Relaxed point defects in Li2MgZnN2 (P-4m2)

Each is one defect in a periodic cell, named by the atoms that it adds and removes. Nearby atoms may have rearranged, and its site needn't be the most stable one. Unless it was free, the lattice is the bulk crystal's, which may come from another functional.

One N vacancy (Li32Mg16N31Zn16, charge +3), relaxed in r2SCAN:
95
Lattice="-6.9469 -6.9469 0 6.9469 -6.9469 0 0 -6.9469 9.7958" pbc="T T T"
Li -3.525 -10.357 0.028
Li 3.53 -10.359 0.024
Mg -1.744 -8.691 0
Mg 1.748 -8.693 0
Mg 5.204 -8.677 -0.001
Li -3.417 -7.008 0.025
Li 3.423 -7.011 0.029
Li 0.008 -6.948 0.026
Li 0.008 -3.474 0.027
N -3.472 -8.684 1.21
N 0.001 -8.723 1.209
N 3.476 -8.684 1.211
N -3.498 -5.21 1.212
N 0.002 -5.212 1.217
N 3.503 -5.211 1.215
N 0.001 -1.699 1.207
Li -5.132 -8.74 2.43
Li 5.141 -8.738 2.432
Li -1.807 -8.631 2.431
Li 1.816 -8.629 2.431
Li -1.735 -5.211 2.438
Li 1.745 -5.211 2.44
Li -1.844 -12.157 2.525
Li 1.856 -12.158 2.527
Zn -3.473 -10.414 2.455
Zn 3.481 -10.415 2.452
Zn -3.468 -6.954 2.453
Zn 3.474 -6.954 2.456
Zn 0.001 -6.926 2.469
Zn 0.001 -3.497 2.469
Zn 0.004 -14.202 2.661
Zn 0.003 -10.116 2.663
N -1.714 -13.884 3.668
N 1.72 -13.882 3.667
N -5.198 -10.414 3.664
N -1.715 -10.43 3.669
N 1.722 -10.433 3.667
N 5.203 -10.416 3.665
N -1.745 -6.953 3.663
N 1.749 -6.954 3.664
Li -3.476 -13.892 4.911
Li 3.482 -13.89 4.913
Mg -1.722 -12.157 4.928
Mg 1.724 -12.158 4.93
Li -3.477 -10.423 4.91
Li 3.482 -10.425 4.912
Mg -5.212 -8.695 4.902
Mg -1.734 -8.671 4.902
Mg 1.735 -8.674 4.902
Mg 5.214 -8.697 4.902
Li 0.002 -6.939 4.875
Mg -1.74 -5.211 4.855
Mg 1.745 -5.211 4.856
Li 0.003 -3.483 4.877
Li -0.001 -13.883 5.034
Li -0.001 -10.432 5.034
N 0 -15.626 6.107
N -3.475 -12.157 6.1
N 0 -12.157 6.141
N 3.477 -12.158 6.101
N -3.473 -8.68 6.108
N 0.001 -8.689 6.106
N 3.474 -8.687 6.108
N 0.002 -5.21 6.063
Li -5.234 -12.156 7.239
Li 5.245 -12.157 7.237
Zn 0.004 -17.363 7.27
Li -1.726 -15.622 7.345
Li 1.738 -15.621 7.344
Zn -3.453 -13.893 7.336
Zn 3.459 -13.892 7.339
Zn -3.453 -10.42 7.335
Zn 3.459 -10.422 7.338
Li -1.724 -8.692 7.344
Li 1.737 -8.694 7.344
Zn 0.004 -6.951 7.27
Zn 0.003 -13.89 7.404
Li -1.728 -12.158 7.359
Li 1.736 -12.157 7.36
Zn 0.003 -10.425 7.405
N -1.712 -17.37 8.578
N 1.712 -17.37 8.577
N -5.234 -13.891 8.576
N -1.742 -13.902 8.601
N 1.744 -13.902 8.603
N 5.235 -13.892 8.577
N -1.742 -10.413 8.601
N 1.744 -10.414 8.604
Li 0.002 -17.241 9.65
Mg -4.938 -12.158 9.574
Mg 4.938 -12.159 9.572
Li 0.002 -7.075 9.648
Mg -5.2 -15.621 9.795
Mg -1.722 -12.158 9.789
Mg 1.73 -12.158 9.791

One interstitial N atom (Li32Mg16N33Zn16, charge +1, atomic moments summing to 1.4 μB), loosely relaxed in r2SCAN:
97
Lattice="-6.9469 -6.9469 0 6.9469 -6.9469 0 0 -6.9469 9.7958" pbc="T T T"
Li -3.449 -10.425 0.009
Li 3.453 -10.426 0.007
Mg -1.765 -8.642 0.004
Mg 1.766 -8.643 0.003
Li -3.494 -6.942 0.008
Li 0.002 -6.926 0.018
Li 3.496 -6.945 0.009
Mg -1.752 -5.21 0.001
Mg 1.754 -5.209 0.001
Li 0.002 -3.494 0.021
Mg -1.765 -1.779 0.003
Mg 1.765 -1.777 0.004
N -0.032 -12.806 1.176
N 0.032 -11.508 1.176
N -3.474 -8.684 1.216
N 3.474 -8.684 1.216
N -0.001 -8.591 1.207
N -3.537 -5.21 1.199
N 0.001 -5.21 1.204
N 3.536 -5.21 1.199
N -0.001 -1.829 1.208
Li -5.127 -8.787 2.442
Li 5.132 -8.785 2.441
Li -1.817 -8.579 2.44
Li 1.82 -8.582 2.441
Zn 0 -6.908 2.44
Li -1.757 -5.211 2.446
Li 1.761 -5.21 2.446
Zn 0.001 -3.513 2.443
Li -1.667 -12.162 2.473
Li 1.671 -12.151 2.473
Zn -3.424 -10.449 2.456
Zn 3.427 -10.447 2.457
Zn -3.523 -6.918 2.456
Zn 3.522 -6.919 2.458
Zn 0.001 -14.237 2.628
Zn 0 -10.075 2.629
N -1.723 -13.906 3.706
N 1.722 -13.904 3.703
N -5.188 -10.431 3.678
N -1.721 -10.41 3.701
N 1.724 -10.406 3.705
N 5.189 -10.431 3.678
N -1.759 -6.936 3.677
N 1.758 -6.936 3.677
Li -3.465 -13.901 4.913
Li 3.468 -13.9 4.91
Mg -5.194 -12.157 4.878
Mg -1.731 -12.157 4.918
Mg 1.733 -12.156 4.918
Li -3.464 -10.413 4.91
Li 3.468 -10.414 4.911
Mg -5.209 -8.7 4.904
Mg -1.736 -8.667 4.903
Mg 1.739 -8.666 4.905
Mg 5.211 -8.701 4.905
Li 0.002 -6.929 4.869
Mg -1.751 -5.21 4.878
Li 0.002 -3.491 4.871
Li 0.002 -13.887 4.994
Li 0.003 -10.425 4.996
N 0 -15.631 6.105
N -3.472 -12.158 6.102
N 0 -12.156 6.128
N 3.472 -12.157 6.102
N -3.473 -8.686 6.104
N 0 -8.683 6.104
N 3.474 -8.682 6.108
N 0 -5.21 6.078
Zn 0.001 -17.373 7.288
Li -1.729 -15.628 7.348
Li 1.732 -15.627 7.347
Zn -3.471 -13.901 7.344
Zn 3.47 -13.902 7.342
Li -5.201 -12.156 7.291
Li 5.204 -12.157 7.289
Zn -3.47 -10.413 7.342
Zn 3.469 -10.414 7.344
Li -1.729 -8.687 7.347
Li 1.73 -8.686 7.348
Zn -0.001 -6.942 7.286
Zn 0 -13.885 7.385
Li -1.744 -12.157 7.356
Li 1.747 -12.157 7.356
Zn -0.001 -10.427 7.388
N -1.729 -17.349 8.568
N 1.732 -17.346 8.563
N -5.219 -13.911 8.568
N -1.748 -13.883 8.586
N 1.748 -13.883 8.586
N 5.215 -13.915 8.563
N -1.748 -10.432 8.586
N 1.748 -10.429 8.586
Li 0.001 -17.13 9.653
Mg -5.19 -12.154 9.695
Mg 5.189 -12.161 9.694
Li -0.002 -7.184 9.653

One interstitial N atom (Li32Mg16N33Zn16, charge +3), loosely relaxed in r2SCAN:
97
Lattice="-6.9469 -6.9469 0 6.9469 -6.9469 0 0 -6.9469 9.7958" pbc="T T T"
Mg 1.736 -8.692 0.019
Li 0.013 -6.948 0.015
Li 3.461 -6.948 0.014
Mg 1.735 -5.202 0.019
N 0.003 -12.16 1.17
N -3.472 -8.685 1.167
N -0.008 -8.694 1.203
N 3.476 -8.695 1.202
N -3.474 -5.208 1.166
N -0.01 -5.202 1.201
N 3.477 -5.201 1.199
N 0.002 -1.734 1.17
Zn -0.303 -13.893 2.174
Zn -3.167 -6.945 2.168
Li 1.739 -11.992 2.326
Li -5.208 -8.845 2.328
Li -1.781 -12.093 2.432
Zn -3.46 -10.44 2.434
Zn -0.016 -10.404 2.437
Zn 3.491 -10.404 2.436
Li -1.696 -8.751 2.435
Li 1.739 -8.687 2.443
Li 5.169 -8.749 2.434
Zn 0.015 -6.95 2.417
Zn 3.458 -6.949 2.415
Li 1.738 -5.21 2.438
Li -1.692 -5.145 2.435
Zn -0.013 -3.493 2.433
N 1.755 -13.889 3.04
N -1.695 -13.895 3.651
N -5.211 -10.408 3.658
N -1.739 -10.422 3.662
N 1.736 -10.434 3.661
N 5.211 -10.422 3.662
N -1.782 -6.948 3.651
N 1.737 -6.945 3.655
N 1.719 -13.9 4.237
Li 0 -6.948 4.84
Li 3.481 -6.948 4.836
Mg -1.73 -12.156 4.866
Li -3.412 -10.468 4.866
Li -0.061 -10.371 4.868
Li 3.535 -10.376 4.867
Mg -1.746 -8.687 4.868
Mg 1.736 -8.673 4.866
Mg 5.218 -8.688 4.867
Mg -1.747 -5.21 4.868
Mg 1.736 -5.22 4.867
Li -0.06 -3.526 4.865
Li -0.105 -13.897 5.035
Li -3.375 -6.95 5.019
Mg 1.731 -11.9 5.098
Mg -5.216 -8.948 5.102
N -0.019 -15.638 6.114
N -3.466 -12.153 6.063
N -0.018 -12.153 6.112
N 3.48 -12.159 6.111
N -3.466 -8.685 6.111
N -0.009 -8.689 6.059
N 3.481 -8.691 6.062
N -0.009 -5.207 6.059
Zn 0.002 -17.389 7.338
Li -1.74 -15.626 7.319
Zn -3.472 -13.896 7.254
Li -5.21 -12.164 7.295
Li -1.74 -12.164 7.318
Li 5.22 -12.163 7.32
Zn -3.472 -10.447 7.343
Zn 0.001 -10.402 7.338
Zn 3.475 -10.397 7.343
Li -1.727 -8.68 7.32
Li 1.736 -8.68 7.295
Zn 0.002 -6.948 7.253
Li 1.74 -15.609 7.438
Zn -0.003 -13.895 7.409
Zn 3.479 -13.895 7.403
Li 1.74 -12.181 7.435
N -5.21 -13.896 8.507
N -1.737 -17.367 8.552
N 1.737 -17.368 8.563
N -1.742 -13.895 8.553
N 1.737 -13.894 8.601
N 5.215 -13.895 8.552
N -1.735 -10.423 8.552
N 1.737 -10.422 8.561
Li -3.477 -13.894 9.62
Li 0.007 -6.95 9.62
Mg -5.21 -12.176 9.717
Mg 1.739 -8.669 9.72
Li 0.001 -17.366 9.777
Mg -1.718 -15.631 9.756
Mg -1.72 -12.158 9.756
Mg 5.191 -12.16 9.755
Li -3.473 -10.423 9.783
Li 0.002 -10.423 9.776
Li 3.473 -10.421 9.783
Mg -1.759 -8.684 9.756

One interstitial N atom (Li32Mg16N33Zn16, charge -3), loosely relaxed in r2SCAN:
97
Lattice="-6.9469 -6.9469 0 6.9469 -6.9469 0 0 -6.9469 9.7958" pbc="T T T"
Li -0.036 -6.947 0.047
Mg -5.207 -8.513 0.059
Li 3.51 -6.947 0.051
Mg -5.211 -5.39 0.064
Li -0.003 -13.903 0.415
Li -3.467 -6.95 0.431
N -0.157 -11.909 1.138
N -3.316 -8.937 1.136
N -3.315 -4.962 1.138
N -0.158 -1.99 1.132
N 0.019 -8.622 1.188
N 3.452 -8.622 1.188
N 0.021 -5.272 1.188
N 3.452 -5.272 1.187
N -5.208 -6.951 1.412
Li 1.744 -12.055 2.303
Li -5.21 -8.781 2.305
Li -1.658 -12.222 2.389
Zn -3.398 -10.483 2.385
Zn -0.076 -10.358 2.385
Zn 3.552 -10.356 2.383
Li 1.739 -8.693 2.443
Li -1.813 -8.619 2.384
Li 5.294 -8.616 2.387
Li -1.812 -5.276 2.387
Li 1.739 -5.201 2.445
Zn -0.076 -3.535 2.384
Zn -0.002 -6.946 2.455
Zn 3.476 -6.946 2.458
Zn 0.245 -13.887 2.685
Zn -3.718 -6.946 2.692
N -1.68 -13.894 3.678
N -5.212 -10.457 3.687
N -1.738 -10.422 3.711
N 1.735 -10.384 3.685
N 5.209 -10.42 3.711
N -1.795 -6.947 3.676
N 1.735 -6.948 3.694
N 1.74 -13.889 4.142
Li -3.455 -10.46 4.846
Li -0.023 -10.384 4.846
Li 3.493 -10.382 4.846
Li -0.022 -3.512 4.845
Mg -1.704 -15.626 4.866
Li -3.459 -13.895 4.945
Mg -1.705 -12.164 4.866
Mg 5.176 -12.164 4.867
Mg 1.736 -12.08 4.938
Mg -5.21 -8.76 4.937
Mg -1.773 -8.679 4.866
Mg 1.734 -8.674 4.893
Li -0.02 -6.948 4.939
Mg 1.735 -5.222 4.894
Li 0.072 -13.895 5.087
Li 3.4 -13.895 5.094
N -0.015 -15.655 6.131
N -3.452 -12.162 6.061
N -0.015 -12.136 6.129
N 3.487 -12.135 6.13
N -3.46 -8.709 6.132
N -0.025 -8.679 6.06
N 3.494 -8.681 6.06
N -0.024 -5.216 6.061
Zn 0.002 -17.383 7.302
Li -1.736 -15.645 7.3
Li 1.74 -15.637 7.348
Li -5.21 -12.171 7.345
Li 1.74 -12.156 7.347
Li -1.735 -12.147 7.302
Li 5.212 -12.144 7.299
Zn -3.476 -10.439 7.303
Zn 0.002 -10.409 7.299
Zn 3.471 -10.407 7.301
Li -1.734 -8.7 7.3
Li 1.736 -8.672 7.343
Zn -3.46 -13.896 7.412
Zn -0.004 -13.896 7.412
Zn 3.479 -13.896 7.414
Zn -0.018 -6.949 7.406
N -5.214 -13.896 8.361
N -1.737 -17.369 8.474
N 1.736 -17.368 8.549
N -1.737 -10.424 8.474
N 1.737 -10.423 8.546
N -1.716 -13.896 8.58
N 1.737 -13.895 8.571
N 5.188 -13.895 8.582
Li 0.057 -17.383 9.729
Mg -1.713 -15.694 9.74
Mg -1.712 -12.098 9.74
Mg 5.188 -12.099 9.742
Li -3.533 -10.437 9.728
Li 0.056 -10.408 9.725
Li 3.421 -10.412 9.728
Mg -1.762 -8.748 9.74
Mg 1.736 -15.615 9.789
Mg 1.736 -12.174 9.788

One interstitial N atom (Li32Mg16N33Zn16, charge +2, atomic moments summing to 0.7 μB), loosely relaxed in r2SCAN:
97
Lattice="-6.9469 -6.9469 0 6.9469 -6.9469 0 0 -6.9469 9.7958" pbc="T T T"
Mg 1.735 -8.696 0.013
Li 0.015 -6.949 0.016
Li 3.462 -6.949 0.014
Mg 1.734 -5.199 0.014
N -0.007 -12.154 1.165
N -3.462 -8.689 1.16
N -0.003 -8.693 1.204
N 3.469 -8.693 1.205
N -3.465 -5.202 1.159
N -0.005 -5.203 1.203
N 3.472 -5.202 1.2
N -0.01 -1.738 1.163
Zn -0.289 -13.893 2.175
Zn -3.177 -6.944 2.168
Li 1.744 -12.027 2.326
Li -5.204 -8.808 2.328
Li -1.781 -12.096 2.432
Zn -3.463 -10.431 2.432
Zn -0.008 -10.413 2.438
Zn 3.488 -10.412 2.437
Li -1.692 -8.749 2.434
Li 1.738 -8.689 2.446
Li 5.168 -8.746 2.434
Zn 0.014 -6.95 2.422
Zn 3.464 -6.948 2.42
Li 1.738 -5.208 2.439
Li -1.69 -5.147 2.434
Zn -0.005 -3.482 2.433
N 1.753 -13.888 3.013
N -1.695 -13.895 3.651
N -5.21 -10.398 3.658
N -1.737 -10.423 3.663
N 1.738 -10.446 3.663
N 5.213 -10.421 3.663
N -1.778 -6.949 3.65
N 1.739 -6.946 3.658
N 1.719 -13.902 4.227
Li 0.002 -6.948 4.844
Li 3.48 -6.947 4.843
Mg -1.734 -12.155 4.87
Li -3.422 -10.46 4.875
Li -0.052 -10.382 4.88
Li 3.526 -10.385 4.877
Mg -1.747 -8.688 4.87
Mg 1.733 -8.681 4.865
Mg 5.215 -8.688 4.871
Mg -1.746 -5.208 4.869
Mg 1.735 -5.21 4.867
Li -0.049 -3.516 4.878
Li -0.095 -13.897 5.035
Li -3.384 -6.949 5.019
Mg 1.73 -11.955 5.075
Mg -5.217 -8.897 5.08
N -0.026 -15.639 6.116
N -3.472 -12.155 6.06
N -0.026 -12.152 6.115
N 3.488 -12.158 6.112
N -3.459 -8.686 6.112
N -0.009 -8.686 6.059
N 3.475 -8.688 6.059
N -0.009 -5.21 6.058
Zn -0.003 -17.377 7.339
Li -1.745 -15.633 7.32
Zn -3.473 -13.896 7.252
Li -5.211 -12.156 7.298
Li -1.746 -12.158 7.32
Li 5.22 -12.157 7.322
Zn -3.471 -10.431 7.338
Zn -0.005 -10.415 7.339
Zn 3.476 -10.413 7.338
Li -1.728 -8.686 7.322
Li 1.735 -8.688 7.298
Zn 0.001 -6.948 7.253
Li 1.737 -15.613 7.429
Zn -0.008 -13.895 7.404
Zn 3.482 -13.894 7.396
Li 1.737 -12.176 7.425
N -5.209 -13.897 8.51
N -1.738 -17.372 8.559
N 1.737 -17.369 8.568
N -1.741 -13.895 8.556
N 1.738 -13.893 8.601
N 5.215 -13.895 8.556
N -1.736 -10.418 8.559
N 1.737 -10.421 8.567
Li -3.474 -13.893 9.621
Li 0.007 -6.948 9.626
Mg -5.21 -12.175 9.72
Mg 1.739 -8.671 9.725
Li 0.001 -17.37 9.78
Mg -1.714 -15.635 9.756
Mg -1.717 -12.156 9.756
Mg 5.189 -12.158 9.758
Li -3.466 -10.426 9.779
Li 0.002 -10.419 9.779
Li 3.481 -10.415 9.78
Mg -1.764 -8.685 9.759

One interstitial N atom (Li32Mg16N33Zn16, charge -2, atomic moments summing to 0.7 μB), loosely relaxed in r2SCAN:
97
Lattice="-6.9469 -6.9469 0 6.9469 -6.9469 0 0 -6.9469 9.7958" pbc="T T T"
Li -0.028 -6.954 0.04
Li 3.503 -6.942 0.04
Li 0.026 -13.932 0.287
Li -3.496 -6.917 0.291
N -0.07 -12.018 1.185
N -3.406 -8.827 1.177
N -0.001 -8.662 1.193
N 3.449 -8.627 1.189
N 0.022 -5.268 1.191
N 3.47 -5.234 1.193
N -3.327 -4.992 1.167
N -0.149 -1.962 1.161
N -5.21 -6.95 1.328
Li 1.786 -12.039 2.344
Li -5.256 -8.785 2.346
Li -1.674 -12.207 2.409
Zn -3.439 -10.456 2.428
Zn -0.047 -10.384 2.427
Zn 3.558 -10.362 2.408
Li 1.74 -8.691 2.442
Li -1.803 -8.63 2.405
Li 5.269 -8.634 2.403
Zn -0.003 -6.952 2.448
Zn 3.474 -6.943 2.449
Li -1.784 -5.259 2.404
Li 1.738 -5.206 2.442
Zn -0.078 -3.534 2.409
Zn 0.184 -13.905 2.618
Zn -3.66 -6.924 2.616
N -1.698 -13.894 3.67
N -5.215 -10.442 3.68
N -1.742 -10.421 3.69
N 1.737 -10.398 3.679
N 5.208 -10.42 3.712
N -1.779 -6.947 3.669
N 1.734 -6.947 3.681
N 1.734 -13.892 4.03
Mg -1.712 -15.627 4.877
Li -3.463 -13.896 4.931
Mg -1.712 -12.163 4.874
Mg 5.186 -12.162 4.876
Mg 1.738 -12.107 4.933
Li -3.457 -10.446 4.881
Li -0.016 -10.394 4.88
Li 3.492 -10.396 4.879
Mg -5.211 -8.731 4.934
Mg -1.761 -8.679 4.873
Mg 1.738 -8.68 4.883
Li -0.009 -6.946 4.93
Mg 1.735 -5.214 4.883
Li -0.016 -3.498 4.88
Li 0.061 -13.895 5.049
Li 3.414 -13.893 5.047
N -0.013 -15.65 6.137
N -3.458 -12.155 6.062
N -0.012 -12.14 6.129
N 3.486 -12.139 6.136
N -3.463 -8.702 6.129
N -0.018 -8.686 6.062
N 3.491 -8.692 6.07
N -0.019 -5.206 6.069
Zn 0.002 -17.383 7.336
Li -1.733 -15.649 7.317
Li -5.208 -12.176 7.31
Li -1.733 -12.145 7.31
Li 5.213 -12.143 7.317
Zn -3.474 -10.437 7.328
Zn 0.001 -10.415 7.325
Zn 3.471 -10.418 7.335
Li -1.734 -8.699 7.308
Li 1.74 -8.67 7.31
Li 1.742 -15.638 7.353
Zn -3.462 -13.894 7.378
Zn -0.007 -13.894 7.402
Zn 3.482 -13.895 7.401
Li 1.739 -12.155 7.352
Zn -0.013 -6.948 7.374
N -5.212 -13.897 8.344
N -1.738 -17.37 8.536
N -1.738 -10.424 8.493
N 1.734 -17.373 8.562
N -1.727 -13.893 8.575
N 1.735 -13.895 8.571
N 5.197 -13.897 8.576
N 1.735 -10.421 8.559
Mg -1.758 -8.732 9.749
Li 0.046 -17.391 9.783
Li 3.445 -17.363 9.767
Mg -1.738 -15.656 9.756
Mg 1.732 -15.619 9.787
Mg -5.244 -15.516 9.78
Mg -5.176 -12.283 9.781
Mg 1.74 -12.172 9.787
Mg -1.716 -12.113 9.752
Mg 5.212 -12.136 9.76
Li 0.028 -10.43 9.765
Li 3.431 -10.403 9.781

One interstitial Zn atom (Li32Mg16N32Zn17, charge +1, atomic moments summing to 0.7 μB), loosely relaxed in r2SCAN:
97
Lattice="-6.9469 -6.9469 0 6.9469 -6.9469 0 0 -6.9469 9.7958" pbc="T T T"
Li -0.007 -6.948 0.003
Li 3.484 -6.948 0.005
N -0.004 -12.144 1.22
N -3.47 -8.701 1.219
N 0 -8.685 1.208
N 3.473 -8.685 1.209
N -3.471 -5.196 1.218
N 0 -5.211 1.208
N 3.474 -5.211 1.208
N -0.006 -1.753 1.221
Zn -5.213 -6.944 1.562
Li 1.736 -8.703 2.443
Zn 0.042 -6.947 2.432
Zn 3.429 -6.947 2.434
Li 1.737 -5.192 2.442
Zn -0.297 -13.897 2.517
Li -1.806 -12.097 2.455
Li 1.737 -11.943 2.501
Zn -3.454 -10.439 2.454
Zn -0.023 -10.406 2.454
Zn 3.494 -10.404 2.453
Li -5.213 -8.898 2.5
Li -1.668 -8.748 2.454
Li 5.142 -8.747 2.456
Zn -3.179 -6.951 2.523
Li -1.67 -5.149 2.454
Zn -0.024 -3.493 2.455
N -1.809 -13.895 3.724
N 1.737 -13.895 3.674
N -5.211 -10.435 3.692
N -1.738 -10.422 3.69
N 1.736 -10.407 3.692
N 5.209 -10.421 3.691
N -1.663 -6.949 3.725
N 1.736 -6.948 3.673
Mg 1.737 -15.629 4.911
Mg 1.738 -12.16 4.912
Mg -1.743 -12.144 4.915
Mg 5.218 -12.145 4.916
Li -6.934 -10.42 4.903
Li -3.486 -10.421 4.903
Li 0.013 -10.423 4.903
Li 3.461 -10.423 4.902
Mg -1.729 -8.7 4.916
Mg 1.737 -8.677 4.88
Mg 5.204 -8.699 4.916
Li 0.004 -6.949 4.877
Li 3.474 -6.949 4.879
Mg 1.737 -5.219 4.879
Li -0.011 -13.895 4.962
Li 3.489 -13.895 4.967
N -0.002 -15.623 6.104
N -0.002 -12.167 6.103
N 3.476 -12.167 6.105
N -3.476 -12.148 6.093
N -3.471 -8.676 6.105
N 0.003 -8.696 6.094
N 3.471 -8.696 6.094
N 0.003 -5.2 6.094
Zn -0.012 -17.359 7.337
Zn -3.48 -13.895 7.29
Li -5.211 -12.142 7.274
Zn -3.464 -10.414 7.336
Zn -0.01 -10.432 7.336
Zn 3.48 -10.43 7.336
Li 1.737 -8.699 7.275
Zn 0.003 -6.948 7.289
Li -1.745 -15.622 7.351
Li 1.738 -15.631 7.352
Zn 0 -13.894 7.369
Zn 3.473 -13.894 7.371
Li -1.744 -12.167 7.351
Li 1.738 -12.159 7.352
Li 5.218 -12.165 7.352
Li -1.727 -8.677 7.352
N -5.209 -13.895 8.488
N -1.738 -17.368 8.58
N 1.736 -17.34 8.563
N -1.747 -13.895 8.585
N 1.737 -13.895 8.587
N 5.22 -13.895 8.586
N -1.737 -10.422 8.58
N 1.735 -10.449 8.563
Li -3.455 -13.895 9.716
Mg -5.21 -12.108 9.686
Mg 1.737 -8.735 9.689
Li -0.018 -6.949 9.714
Li -0.013 -17.337 9.792
Li 3.488 -17.34 9.792
Mg -1.736 -15.634 9.789
Mg 1.738 -15.62 9.79
Mg -1.736 -12.156 9.788
Mg 1.738 -12.17 9.79
Mg 5.211 -12.154 9.789
Li -0.013 -10.452 9.793
Li 3.487 -10.45 9.792
Mg -1.737 -8.689 9.789

N in place of one Li atom (Li31Mg16N33Zn16, charge +2), relaxed in r2SCAN:
96
Lattice="-6.9469 -6.9469 0 6.9469 -6.9469 0 0 -6.9469 9.7958" pbc="T T T"
Li -3.601 -10.288 0.022
Li 3.601 -10.293 0.025
Mg -5.352 -8.539 0.003
Mg 5.347 -8.543 0.002
Li 0.002 -6.958 0.059
Li 0.001 -3.493 0.09
N -0.002 -13.297 0.376
N -0.01 -12.229 0.891
N -3.502 -8.669 1.192
N -0.003 -8.716 1.209
N 3.497 -8.671 1.193
N 0 -5.253 1.227
N -3.5 -5.215 1.196
N 3.496 -5.215 1.197
N -0.005 -1.873 1.332
Zn -3.45 -10.457 2.445
Zn 3.446 -10.459 2.448
Li -5.13 -8.836 2.41
Li 5.133 -8.846 2.407
Li -1.843 -8.613 2.429
Li 1.842 -8.613 2.429
Zn -3.526 -6.957 2.417
Zn 3.527 -6.961 2.418
Li -1.768 -5.252 2.429
Li 1.772 -5.256 2.429
Li -1.741 -12.164 2.467
Li 1.739 -12.165 2.468
Zn -0.001 -6.944 2.508
Zn 0.003 -3.583 2.515
Zn -0.003 -14.342 2.736
Zn -0.002 -10.053 2.701
N -1.715 -13.896 3.673
N 1.712 -13.9 3.672
N -5.181 -10.449 3.68
N -1.718 -10.433 3.671
N 1.713 -10.435 3.672
N 5.179 -10.448 3.681
N -1.764 -6.964 3.67
N 1.762 -6.965 3.671
Mg -1.72 -12.165 4.908
Mg 1.718 -12.167 4.907
Li -3.474 -10.433 4.912
Li 3.478 -10.435 4.913
Mg -5.211 -8.712 4.893
Mg -1.734 -8.679 4.903
Mg 1.735 -8.681 4.904
Mg 5.209 -8.71 4.892
Li -3.478 -6.961 4.863
Li 3.477 -6.96 4.864
Mg -1.746 -5.228 4.853
Mg 1.744 -5.227 4.853
Li -0.001 -3.497 4.926
Li 0.003 -6.95 4.985
Li 0.001 -13.885 5.056
Li 0.001 -10.441 5.064
N -0.002 -15.641 6.101
N -3.459 -12.152 6.081
N -0.001 -12.157 6.134
N 3.456 -12.156 6.082
N -3.484 -8.691 6.094
N -0.001 -8.677 6.127
N 3.482 -8.693 6.092
N -0.002 -5.22 6.085
Li -5.212 -12.177 7.216
Li 5.215 -12.176 7.217
Zn -0.001 -17.39 7.313
Li -1.717 -15.65 7.335
Li 1.718 -15.648 7.337
Zn -3.389 -13.883 7.278
Zn 3.389 -13.883 7.279
Li -1.691 -12.118 7.345
Li 1.694 -12.12 7.345
Zn -3.456 -10.419 7.35
Li -1.776 -8.665 7.341
Li 1.781 -8.662 7.34
Zn -0.001 -13.896 7.414
Zn 0 -10.359 7.436
Zn 3.454 -10.418 7.35
Zn 0 -6.949 7.45
N -5.118 -13.872 8.483
N 5.119 -13.871 8.486
N -1.729 -17.357 8.562
N 1.725 -17.359 8.563
N -1.731 -13.899 8.594
N 1.727 -13.899 8.596
N -1.724 -10.381 8.613
N 1.721 -10.379 8.613
Mg -4.941 -12.151 9.558
Mg 4.935 -12.148 9.557
Li -0.003 -17.311 9.742
Mg -1.743 -15.647 9.786
Mg 1.74 -15.65 9.787
Li -3.418 -13.975 9.764
Li 3.418 -13.975 9.767
Mg -1.726 -12.156 9.789
Mg 1.725 -12.154 9.788
